Relaxed structures from a DFT study of an O vacancy near the interface of amorphous Al2O3 on amorphous InGa3Zn2O8

They can include metastable forms and reference structures, such as a clean host or a free molecule. Learned potentials proposed many of the starting structures, and made any amorphous part.

A periodic cell (Al52Ga30In10O157Zn20, charge +2), relaxed in r2SCAN:
269
Lattice="11 0 0 0 11 0 0 0 25.3497" pbc="T T T"
Ga 8.338 3.913 0.236
O 7.854 9.377 0.199
O 0.267 9.893 0.291
In 2.494 3.892 0.453
O 5.559 7.197 0.638
Zn 7.541 0.325 0.717
Zn 3.59 0.652 0.682
Ga 9.566 9.085 0.923
Ga 5.523 5.243 0.966
Ga 3.436 7.343 1.013
O 8.925 5.476 1.135
O 5.782 3.195 1.206
O 3.667 5.464 1.153
In 10.966 6.184 1.24
O 1.506 7.715 1.19
O 8.947 2.827 1.616
O 2.978 2.265 1.674
Zn 10.894 2.86 1.7
O 3.282 10.076 1.733
O 0.337 0.982 1.767
Zn 1.428 9.683 1.911
O 8.956 10.546 2.13
O 6.246 0.351 2.185
O 0.773 4.455 2.309
O 9.844 7.79 2.314
Ga 6.011 2.097 2.621
O 5.984 5.532 2.8
Zn 8.27 6.399 2.75
O 3.925 7.801 2.802
O 7.23 7.997 3.093
Ga 10.261 0.366 3.156
Zn 8.662 3.668 3.287
Ga 5.606 7.293 3.412
Ga 2.802 1.998 3.46
Ga 3.839 9.847 3.461
In 7.261 10.011 3.471
O 0.351 9.82 3.598
O 4.621 2.556 3.861
Zn 4.749 4.59 3.905
O 0.916 6.713 3.87
O 7.237 2.454 3.967
Ga 10.672 8.063 3.957
O 2.851 0.329 4.139
Ga 1.24 4.808 4.067
O 9.976 1.857 4.265
O 8.705 5.245 4.297
Zn 2.758 7.131 4.332
O 5.403 9.735 4.415
O 1.722 2.94 4.571
O 3.078 5.209 4.673
O 8.637 10.679 4.927
O 2.936 8.896 5.067
Zn 1.575 10.319 5.116
Ga 8.295 1.522 5.221
O 5.157 7.208 5.233
Ga 5.498 2.465 5.542
O 5.895 4.283 5.631
O 10.012 8.005 5.644
Zn 10.719 2.884 5.821
O 0.498 4.698 5.821
Ga 4.596 8.842 6.013
O 6.639 1.147 6.129
In 7.814 4.99 6.206
O 8.754 2.877 6.501
In 2.433 3.881 6.516
Zn 4.801 5.832 6.477
Zn 10.724 6.326 6.578
O 4.042 2.444 6.709
In 9.098 9.571 6.689
O 0.544 10.309 6.697
O 4.534 10.427 7.038
O 7.081 9.151 7.251
O 0.967 2.424 7.4
Ga 6.318 10.81 7.403
O 9.157 5.782 7.502
O 1.272 7.08 7.492
Zn 1.603 0.58 7.683
O 6.306 5.989 7.727
O 3.576 5.114 7.773
Ga 0.82 8.776 7.788
O 4.207 8.034 7.869
O 8.834 0.264 8.055
Ga 4.46 1.919 8.407
In 8.046 2.216 8.477
O 10.082 8.92 8.538
O 6.131 1.171 8.713
Zn 2.821 6.714 8.678
Ga 3.869 9.778 8.734
In 6.181 7.828 8.821
O 3.149 0.766 8.896
O 2.022 9.545 8.903
Ga 5.528 4.832 9.043
Ga 0.377 2.687 9.151
O 7.183 3.981 9.179
Zn 8.838 5.091 9.251
O 9.686 3.213 9.533
O 4.529 3.297 9.627
O 5.497 9.72 9.691
Ga 9.594 10.88 9.743
O 0.223 0.871 9.752
O 1.584 3.935 9.79
Ga 9.491 7.908 9.963
O 5.005 6.272 10.124
O 7.747 7.382 10.112
Zn 1.881 0.036 10.339
O 10.076 6.229 10.375
Zn 6.318 0.278 10.591
O 8.238 0.98 10.564
O 2.155 6.897 10.628
Ga 3.073 3.314 10.717
O 9.798 9.47 11.032
In 0.76 5.376 11.171
O 3.018 9.834 11.294
O 2.469 1.748 11.487
In 9.214 2.557 11.629
Zn 7.822 6.263 11.739
Ga 4.412 6.274 11.857
Ga 2.236 8.307 11.854
O 3.502 4.586 12.009
O 5.344 1.136 12.09
O 0.054 3.504 12.118
O 8.291 4.439 12.101
Zn 3.7 0.213 12.474
Ga 1.085 1.577 12.753
O 6.044 6.543 12.811
O 10.315 1.068 12.874
Ga 9.864 9.091 12.862
O 3.531 7.521 12.97
O 8.499 7.799 12.987
O 0.664 8.351 12.97
O 0.78 5.659 13.295
Ga 6.164 2.072 13.4
O 2.001 0.1 13.487
O 8.028 2.173 13.603
Ga 6.78 8.175 13.605
Zn 3.439 3.885 13.726
O 6.036 3.897 13.753
Al 8.005 4.068 13.788
O 6.521 9.955 13.774
Al 0.253 4.09 13.867
O 1.575 2.847 14.001
Al 0.791 7.107 14.251
O 9.703 9.979 14.476
Ga 9.487 0.909 14.592
O 9.637 4.039 14.607
Al 5.867 5.529 14.67
O 7.668 5.603 14.711
O 4.082 5.664 14.783
Al 3.756 7.508 14.842
O 5.563 1.476 15.099
O 3.452 9.328 15.093
Al 2.087 10.506 15.115
O 5.856 7.444 15.182
Al 6.466 10.9 15.237
O 2.11 6.901 15.348
O 10.413 7.307 15.303
O 3.331 3.462 15.624
Al 8.896 6.475 15.623
O 10.632 1.93 15.841
Al 1.568 2.54 15.837
O 0.894 4.324 15.818
O 8.07 0.387 15.863
Al 2.581 5.211 15.879
O 2.383 0.985 16.038
Al 10.036 8.985 15.993
O 0.761 9.688 16.015
O 8.297 8.101 16.135
Al 4.903 2.836 16.182
Al 9.884 3.558 16.369
O 5.898 4.348 16.384
O 5.799 9.831 16.466
Al 6.613 8.271 16.652
Al 4.132 9.384 16.751
O 8.163 2.836 16.943
O 8.965 5.231 16.919
O 4.129 7.663 17.004
Al 7.381 4.349 17.3
Al 8.027 1.16 17.465
O 2.666 5.337 17.623
O 2.996 10.258 17.64
O 4.485 2.036 17.661
Al 1.267 9.673 17.741
O 1.652 2.609 17.769
Al 2.837 1.09 17.895
O 10.276 9.123 18.023
O 10.413 3.513 18.151
Al 2.966 7.01 18.153
O 1.522 8.017 18.247
O 6.627 0.538 18.329
Al 1.288 4.382 18.349
O 9.474 0.843 18.421
O 6.787 8.248 18.394
Al 0.032 1.833 18.509
O 0.196 5.789 18.486
O 0.98 0.233 18.571
O 7.482 4.988 18.943
Al 9.565 5.13 18.906
Al 10.891 7.481 18.955
Al 5.285 1.545 19.201
O 9.13 6.932 19.197
Al 7.411 6.874 19.308
Al 9.607 10.282 19.278
Al 6.428 9.972 19.497
O 3.526 0.983 19.634
O 4.729 9.356 19.573
O 3.547 6.79 19.786
O 6.138 2.901 20.113
O 1.904 4.298 20.087
O 8.106 10.036 20.098
O 0.549 1.925 20.224
O 6.011 6.423 20.272
Al 1.063 0.177 20.469
O 5.815 0.445 20.617
Al 6.134 4.662 20.607
O 9.844 4.717 20.617
Al 4.924 7.845 20.609
O 2.186 9.779 20.587
Al 3.855 10.508 20.65
O 0.327 7.497 20.667
O 10.529 10.33 20.749
Al 3.008 5.502 20.851
Al 1.35 3.047 21.256
O 6.4 8.723 21.293
O 4.408 4.53 21.368
Al 6.692 1.79 21.504
Al 0.132 5.836 21.541
Al 1.82 8.183 21.554
Al 7.758 9.635 21.825
O 3.683 8.242 21.884
O 8.37 2.351 21.963
O 7.272 4.848 22.028
O 1.892 6.259 21.973
Al 8.979 4.211 22.132
O 1.072 0.435 22.259
O 2.719 2.462 22.265
O 0.415 3.989 22.384
O 3.991 10.967 22.457
Al 10.714 10.199 22.593
Al 4.184 3.359 22.684
O 9.828 6.043 22.727
O 9.189 9.065 22.687
O 7.207 0.138 22.787
O 5.693 2.445 22.831
Al 2.544 0.824 23.049
O 0.906 8.855 23.038
O 5.078 6.388 23.306
Al 6.646 5.755 23.436
Al 8.563 1.415 23.483
Al 9.314 7.481 23.537
Al 4.272 7.891 23.49
Al 5.458 10.831 23.493
O 10.03 0.479 23.882
O 9.303 3.749 23.949
O 7.634 7.127 23.993
O 5.499 9.135 24.018
Al 0.07 3.954 24.089
O 4.087 3.469 24.436
O 2.957 8.027 24.64
O 2.144 0.532 24.701
Al 5.746 2.592 24.781
O 6.671 4.592 24.826
Al 1.123 8.396 24.789
O 5.167 0.85 24.896
O 7.565 1.915 24.866
O 0.954 5.163 24.991
O 10.333 7.705 24.971
Al 6.645 8.211 25.034
O 0.554 2.587 25.09
Al 0.442 0.745 25.254

A periodic cell (Al52Ga30In10O157Zn20, charge +2), relaxed in r2SCAN:
269
Lattice="11 0 0 0 11 0 0 0 25.3497" pbc="T T T"
O 7.848 9.364 0.207
Ga 8.309 3.921 0.299
O 0.272 9.898 0.303
In 2.503 3.887 0.465
O 5.561 7.192 0.648
Zn 7.489 0.294 0.651
Zn 3.606 0.647 0.692
Ga 9.567 9.091 0.933
Ga 5.523 5.244 0.97
Ga 3.435 7.344 1.021
O 8.934 5.49 1.125
O 5.813 3.198 1.207
O 3.668 5.463 1.161
O 1.508 7.722 1.2
In 10.977 6.194 1.252
O 8.971 2.837 1.643
O 2.999 2.262 1.685
Zn 10.916 2.866 1.727
O 3.287 10.073 1.742
O 0.351 0.989 1.786
Zn 1.433 9.681 1.924
O 8.964 10.545 2.129
O 6.253 0.351 2.177
O 0.789 4.466 2.318
O 9.851 7.787 2.323
Ga 6.024 2.094 2.624
O 5.993 5.53 2.803
Zn 8.279 6.392 2.764
O 3.931 7.799 2.809
O 7.24 7.995 3.094
Ga 10.261 0.364 3.164
Zn 8.688 3.643 3.336
Ga 5.615 7.294 3.411
Ga 2.816 1.998 3.47
Ga 3.849 9.848 3.47
In 7.274 10.014 3.458
O 0.358 9.821 3.61
O 4.636 2.554 3.866
Zn 4.763 4.588 3.916
O 0.93 6.718 3.881
O 7.244 2.439 3.98
Ga 10.681 8.063 3.966
O 2.86 0.329 4.147
Ga 1.256 4.813 4.078
O 9.978 1.861 4.273
O 8.711 5.242 4.311
Zn 2.773 7.135 4.347
O 5.418 9.741 4.415
O 1.733 2.944 4.574
O 3.094 5.212 4.687
O 8.647 10.674 4.929
O 2.953 8.901 5.076
Zn 1.586 10.32 5.128
Ga 8.302 1.51 5.241
O 5.169 7.212 5.234
Ga 5.509 2.46 5.55
O 5.903 4.28 5.638
O 10.016 7.998 5.65
Zn 10.724 2.888 5.834
O 0.51 4.698 5.83
Ga 4.619 8.849 6.017
O 6.65 1.147 6.153
In 7.815 4.993 6.223
O 8.764 2.873 6.511
In 2.443 3.878 6.526
Zn 4.804 5.838 6.476
Zn 10.731 6.322 6.59
O 4.05 2.443 6.714
In 9.096 9.559 6.693
O 0.545 10.305 6.702
O 4.548 10.431 7.046
O 7.079 9.141 7.25
O 0.972 2.427 7.408
Ga 6.333 10.807 7.429
O 9.165 5.778 7.514
O 1.281 7.078 7.497
Zn 1.592 0.578 7.698
O 6.309 5.993 7.727
O 3.591 5.113 7.783
Ga 0.823 8.773 7.795
O 4.213 8.035 7.872
O 8.812 0.252 8.062
Ga 4.46 1.915 8.413
In 8.043 2.217 8.487
O 10.084 8.916 8.541
O 6.13 1.173 8.731
Zn 2.831 6.718 8.687
Ga 3.872 9.779 8.736
In 6.182 7.824 8.83
O 3.148 0.761 8.899
O 2.025 9.538 8.912
Ga 5.516 4.832 9.038
Ga 0.375 2.689 9.159
O 7.177 3.985 9.171
Zn 8.834 5.094 9.265
O 9.684 3.212 9.54
O 4.526 3.293 9.633
O 0.223 0.863 9.738
O 5.503 9.723 9.693
Ga 9.589 10.879 9.748
O 1.585 3.934 9.795
Ga 9.494 7.905 9.969
O 5.003 6.271 10.127
O 7.752 7.372 10.112
Zn 1.881 0.035 10.346
O 10.085 6.229 10.378
Zn 6.316 0.282 10.605
O 8.238 0.982 10.571
O 2.167 6.894 10.639
Ga 3.072 3.31 10.726
O 9.794 9.47 11.035
In 0.765 5.376 11.178
O 3.02 9.834 11.303
O 2.461 1.743 11.49
In 9.212 2.56 11.639
Zn 7.809 6.266 11.749
Ga 4.402 6.277 11.86
Ga 2.236 8.309 11.863
O 3.499 4.584 12.016
O 5.34 1.137 12.102
O 0.052 3.505 12.124
O 8.283 4.44 12.103
Zn 3.698 0.21 12.487
Ga 1.083 1.576 12.764
O 6.036 6.549 12.813
O 10.313 1.068 12.878
Ga 9.859 9.092 12.867
O 3.525 7.521 12.982
O 8.49 7.805 12.99
O 0.659 8.352 12.971
O 0.779 5.661 13.298
Ga 6.159 2.073 13.414
O 1.999 0.099 13.497
O 8.024 2.176 13.607
Ga 6.77 8.178 13.613
Zn 3.443 3.888 13.737
O 6.03 3.898 13.764
Al 8 4.072 13.792
O 6.511 9.957 13.786
Al 0.251 4.092 13.874
O 1.576 2.849 14.006
Al 0.787 7.109 14.254
O 9.699 9.982 14.48
Ga 9.483 0.91 14.597
O 9.633 4.046 14.609
Al 5.862 5.528 14.688
O 7.662 5.608 14.711
O 4.076 5.665 14.794
Al 3.75 7.509 14.856
O 5.559 1.478 15.112
O 3.449 9.329 15.104
Al 2.085 10.508 15.127
O 5.85 7.442 15.192
O 10.408 7.312 15.302
Al 6.459 10.9 15.251
O 2.102 6.901 15.355
O 3.328 3.464 15.635
Al 8.892 6.479 15.623
O 10.628 1.934 15.841
Al 1.564 2.543 15.843
O 0.886 4.326 15.818
O 8.067 0.388 15.868
Al 2.573 5.212 15.886
O 2.38 0.99 16.045
Al 10.03 8.988 15.999
O 0.755 9.691 16.022
O 8.295 8.105 16.136
Al 4.899 2.841 16.197
Al 9.88 3.563 16.371
O 5.897 4.355 16.397
O 5.794 9.826 16.477
Al 6.613 8.268 16.658
Al 4.126 9.38 16.765
O 8.162 2.841 16.94
O 8.96 5.239 16.921
O 4.111 7.658 17.009
Al 7.382 4.352 17.312
Al 8.023 1.166 17.469
O 2.647 5.338 17.63
O 2.988 10.262 17.645
O 4.482 2.044 17.677
Al 1.258 9.678 17.749
O 1.643 2.614 17.773
Al 2.829 1.096 17.904
O 10.263 9.13 18.032
O 10.41 3.521 18.156
Al 2.944 7.01 18.16
O 6.623 0.539 18.325
O 1.507 8.025 18.264
O 9.471 0.853 18.425
Al 1.268 4.388 18.358
O 6.784 8.244 18.398
Al 0.027 1.838 18.515
O 0.181 5.803 18.488
O 0.973 0.235 18.577
Al 9.548 5.145 18.904
O 7.509 4.973 18.96
Al 10.876 7.492 18.973
Al 5.285 1.544 19.215
O 9.116 6.945 19.222
Al 9.596 10.294 19.289
Al 7.395 6.885 19.351
Al 6.42 9.952 19.479
O 3.499 0.994 19.641
O 4.717 9.332 19.57
O 3.514 6.787 19.795
O 1.888 4.3 20.097
O 8.091 10.067 20.107
O 0.541 1.925 20.23
O 6.156 2.857 20.157
O 5.967 6.369 20.24
Al 1.067 0.175 20.472
O 5.758 0.404 20.595
Al 6.13 4.62 20.617
O 9.859 4.74 20.615
Al 4.911 7.82 20.595
O 2.194 9.781 20.602
Al 3.872 10.52 20.646
O 0.318 7.495 20.689
O 10.529 10.329 20.755
Al 3.002 5.494 20.863
O 6.446 8.634 21.237
Al 1.351 3.039 21.261
O 4.398 4.513 21.376
Al 6.71 1.687 21.575
Al 0.134 5.836 21.552
Al 1.821 8.191 21.562
Al 7.729 9.637 21.829
O 3.688 8.22 21.889
O 8.388 2.365 21.971
O 7.281 4.859 22.029
O 1.886 6.251 21.992
Al 8.983 4.227 22.098
O 1.061 0.445 22.265
O 2.715 2.462 22.282
O 0.401 3.97 22.391
O 3.974 10.958 22.468
Al 10.698 10.222 22.602
O 7.087 0.102 22.719
Al 4.188 3.348 22.696
O 9.177 9.082 22.704
O 5.7 2.448 22.85
O 9.826 5.999 22.773
O 0.897 8.868 23.045
Al 2.537 0.819 23.054
O 5.067 6.359 23.327
Al 6.647 5.757 23.436
Al 9.315 7.484 23.54
Al 4.263 7.865 23.495
Al 5.442 10.805 23.496
Al 8.794 1.762 23.602
O 10.068 0.553 23.925
O 9.324 3.615 23.963
O 7.633 7.129 23.986
O 5.489 9.107 24.019
Al 0.101 3.963 24.1
O 4.095 3.458 24.452
O 2.95 8.017 24.645
O 2.158 0.532 24.712
Al 5.753 2.575 24.778
O 6.694 4.604 24.831
Al 1.122 8.404 24.794
O 5.193 0.826 24.915
O 7.572 1.934 24.88
O 0.96 5.181 24.997
O 10.333 7.711 24.975
Al 6.642 8.201 25.036
O 0.594 2.606 25.115
Al 0.465 0.75 25.279

A periodic cell (Al52Ga30In10O157Zn20, charge +2), relaxed in r2SCAN:
269
Lattice="11 0 0 0 11 0 0 0 25.3497" pbc="T T T"
O 7.896 9.39 0.215
Ga 8.341 3.931 0.318
O 0.316 9.945 0.296
In 2.524 3.939 0.466
Zn 7.582 0.335 0.666
Zn 3.62 0.705 0.732
O 5.62 7.216 0.694
Ga 9.618 9.117 0.931
Ga 5.553 5.262 0.955
Ga 3.474 7.373 1.031
O 8.988 5.493 1.134
O 5.841 3.219 1.215
O 3.704 5.498 1.186
O 1.558 7.769 1.215
In 0.023 6.229 1.267
O 3.019 2.321 1.691
O 8.986 2.838 1.665
O 3.322 10.108 1.74
O 0.394 1.029 1.807
Zn 10.929 2.908 1.751
Zn 1.468 9.726 1.931
O 6.295 0.354 2.145
O 9.008 10.573 2.127
O 0.828 4.499 2.311
O 9.882 7.81 2.32
Ga 6.038 2.085 2.61
O 6.034 5.523 2.79
Zn 8.322 6.399 2.763
O 3.974 7.84 2.801
O 7.282 8.005 3.084
Ga 10.3 0.388 3.168
Zn 8.673 3.631 3.356
Ga 5.655 7.29 3.358
In 7.303 10.023 3.435
Ga 2.822 2.012 3.463
Ga 3.88 9.875 3.468
O 0.381 9.84 3.612
O 4.65 2.539 3.847
Zn 4.779 4.572 3.867
O 0.976 6.75 3.859
O 7.241 2.402 3.993
Ga 10.714 8.081 3.957
O 2.856 0.344 4.134
Ga 1.289 4.85 4.066
O 9.977 1.861 4.281
O 8.717 5.237 4.308
Zn 2.818 7.164 4.336
O 5.454 9.819 4.41
O 1.742 2.969 4.552
O 3.129 5.232 4.663
O 8.642 10.665 4.943
O 3.003 8.928 5.06
Zn 1.618 10.317 5.136
O 5.217 7.245 5.18
Ga 8.31 1.496 5.261
Ga 5.524 2.445 5.53
O 5.898 4.268 5.599
O 10.001 7.959 5.612
Zn 10.695 2.937 5.804
O 0.519 4.715 5.8
Ga 4.693 8.885 5.987
O 6.681 1.191 6.235
In 7.785 5.022 6.203
Zn 4.782 5.854 6.372
O 8.766 2.882 6.509
In 2.439 3.845 6.487
Zn 10.721 6.308 6.586
O 4.036 2.41 6.66
In 9.052 9.488 6.663
O 0.533 10.254 6.683
O 4.583 10.465 7.037
O 7.023 9.091 7.199
O 0.927 2.427 7.354
O 9.149 5.773 7.502
O 1.308 7.037 7.453
Ga 6.376 10.794 7.477
O 6.279 5.986 7.649
Zn 1.493 0.576 7.665
O 3.616 5.076 7.702
O 4.199 8.05 7.774
Ga 0.818 8.722 7.773
O 8.659 0.187 8.061
Ga 4.398 1.847 8.353
In 7.944 2.227 8.437
O 10.053 8.812 8.451
Zn 2.863 6.696 8.649
Ga 3.839 9.768 8.671
O 3.064 0.712 8.835
O 6.066 1.156 8.769
In 6.117 7.792 8.782
Ga 5.381 4.801 8.9
O 2.011 9.439 8.933
Ga 0.281 2.671 9.086
O 7.068 3.987 9.129
Zn 8.717 5.105 9.239
O 9.596 3.195 9.498
O 0.148 0.821 9.613
O 4.431 3.244 9.56
O 1.499 3.883 9.745
O 5.449 9.698 9.682
Ga 9.482 10.901 9.736
O 4.761 6.269 9.916
Ga 9.43 7.838 9.878
O 7.694 7.266 10.03
Zn 1.803 10.98 10.288
O 10.021 6.186 10.367
Zn 6.209 0.295 10.622
O 8.152 0.988 10.574
O 2.103 6.835 10.601
Ga 2.99 3.232 10.659
O 9.704 9.437 10.922
In 0.703 5.31 11.14
O 2.918 9.822 11.325
O 2.393 1.664 11.416
In 9.139 2.583 11.581
Ga 4.172 6.197 11.669
Zn 7.63 6.212 11.704
Ga 2.123 8.28 11.8
O 3.33 4.494 11.961
O 0 3.435 12.125
O 8.225 4.388 12.144
O 5.255 1.133 12.156
Zn 3.596 0.194 12.499
O 5.84 6.171 12.486
O 10.29 0.986 12.662
Ga 1.04 1.588 12.697
Ga 9.763 9.109 12.744
O 3.37 7.428 12.878
O 8.284 7.931 12.884
O 0.523 8.326 12.912
O 0.671 5.608 13.231
O 1.891 0.096 13.511
Ga 6.131 1.989 13.498
O 8.025 2.062 13.72
Zn 3.424 3.845 13.725
Ga 6.762 8.475 13.718
Al 7.924 4.061 13.848
O 6.046 3.811 13.856
Al 0.195 4.057 13.89
O 6.555 10.247 13.858
O 1.548 2.813 13.979
Al 5.768 5.691 14.226
Al 0.692 7.045 14.172
Ga 9.546 0.967 14.376
O 9.583 10.045 14.366
O 9.553 4.069 14.622
O 7.53 5.682 14.649
O 4.029 5.565 14.721
Al 3.687 7.457 14.713
O 5.57 7.519 14.668
O 3.347 9.279 15.052
Al 2.003 10.458 15.126
O 5.512 1.508 15.239
O 2.023 6.829 15.25
O 10.267 7.261 15.171
Al 6.303 10.961 15.406
O 10.546 1.882 15.702
O 3.257 3.403 15.657
Al 8.742 6.448 15.674
Al 1.552 2.499 15.834
O 0.809 4.268 15.769
Al 2.529 5.168 15.845
Al 9.993 8.966 15.766
O 0.632 9.646 16.034
O 2.291 0.906 16.074
O 8.313 8.171 16.14
Al 4.787 2.811 16.357
Al 9.815 3.518 16.359
O 7.89 10.878 16.352
O 5.681 9.754 16.517
Al 4.05 9.2 16.707
O 8.158 2.723 16.842
O 5.781 4.146 16.791
O 8.807 5.203 16.945
O 3.981 7.5 16.905
Al 7.282 9.241 17.021
Al 7.338 4.2 17.446
Al 8.014 1.163 17.611
O 2.501 5.274 17.591
O 2.934 10.1 17.646
O 4.304 1.896 17.76
O 1.563 2.568 17.758
Al 1.14 9.596 17.794
Al 2.722 0.945 17.932
O 10.357 3.475 18.139
Al 2.835 6.931 18.08
O 1.409 7.93 18.245
O 10.252 9.141 18.295
Al 1.137 4.362 18.351
O 6.56 0.685 18.477
O 9.479 0.862 18.52
O 0.029 5.769 18.523
O 0.994 0.211 18.587
Al 0.026 1.83 18.576
O 7.22 8.868 18.675
Al 9.399 5.113 19.021
Al 10.791 7.464 19.046
O 7.631 4.533 19.139
Al 5.108 1.595 19.336
O 9.006 6.91 19.354
Al 9.598 10.357 19.477
O 3.466 6.758 19.712
Al 6.49 10.248 19.654
O 3.355 0.876 19.758
O 4.904 9.324 19.759
Al 7.481 7.52 19.862
O 6.05 6.46 19.983
O 1.867 4.288 20.074
O 0.574 1.91 20.266
O 6.002 2.865 20.255
O 8.118 10.479 20.429
Al 1.197 0.169 20.486
Al 6.274 4.676 20.459
Al 4.815 7.697 20.477
O 2.225 9.676 20.628
O 5.656 0.468 20.735
O 9.917 4.7 20.689
O 0.293 7.454 20.745
Al 2.992 5.468 20.811
O 10.636 10.346 20.848
Al 3.877 10.433 20.77
Al 1.407 3.026 21.279
O 4.458 4.646 21.345
O 6.932 8.406 21.318
Al 6.68 1.749 21.631
Al 0.173 5.788 21.592
Al 1.818 8.141 21.586
O 3.781 8.153 21.872
O 8.364 2.401 22
O 7.301 4.951 21.988
O 1.936 6.252 21.98
Al 7.854 9.725 22.027
Al 8.957 4.241 22.114
O 1.192 0.473 22.28
O 2.831 2.515 22.265
O 0.529 3.99 22.434
O 3.98 10.898 22.57
Al 4.257 3.492 22.694
Al 10.821 10.271 22.662
O 7.057 0.121 22.835
O 9.883 5.994 22.832
O 9.304 9.144 22.837
O 5.732 2.538 22.913
Al 2.627 0.907 23.099
O 0.982 8.877 23.075
Al 6.706 5.782 23.445
O 5.112 6.338 23.414
Al 4.316 7.847 23.504
Al 8.836 1.814 23.62
Al 9.384 7.494 23.58
Al 5.444 10.803 23.592
O 10.137 0.628 23.926
O 9.356 3.644 23.957
O 7.699 7.14 24.026
O 5.548 9.086 24.02
Al 0.127 4.029 24.113
O 4.119 3.541 24.463
O 2.19 0.631 24.743
O 3.007 8.032 24.652
Al 5.77 2.616 24.792
O 6.746 4.621 24.839
Al 1.181 8.428 24.818
O 5.187 0.881 24.947
O 7.612 1.964 24.9
O 1.002 5.246 25
O 10.398 7.73 25.01
Al 6.7 8.205 25.067
O 0.598 2.677 25.152
Al 0.502 0.817 25.3
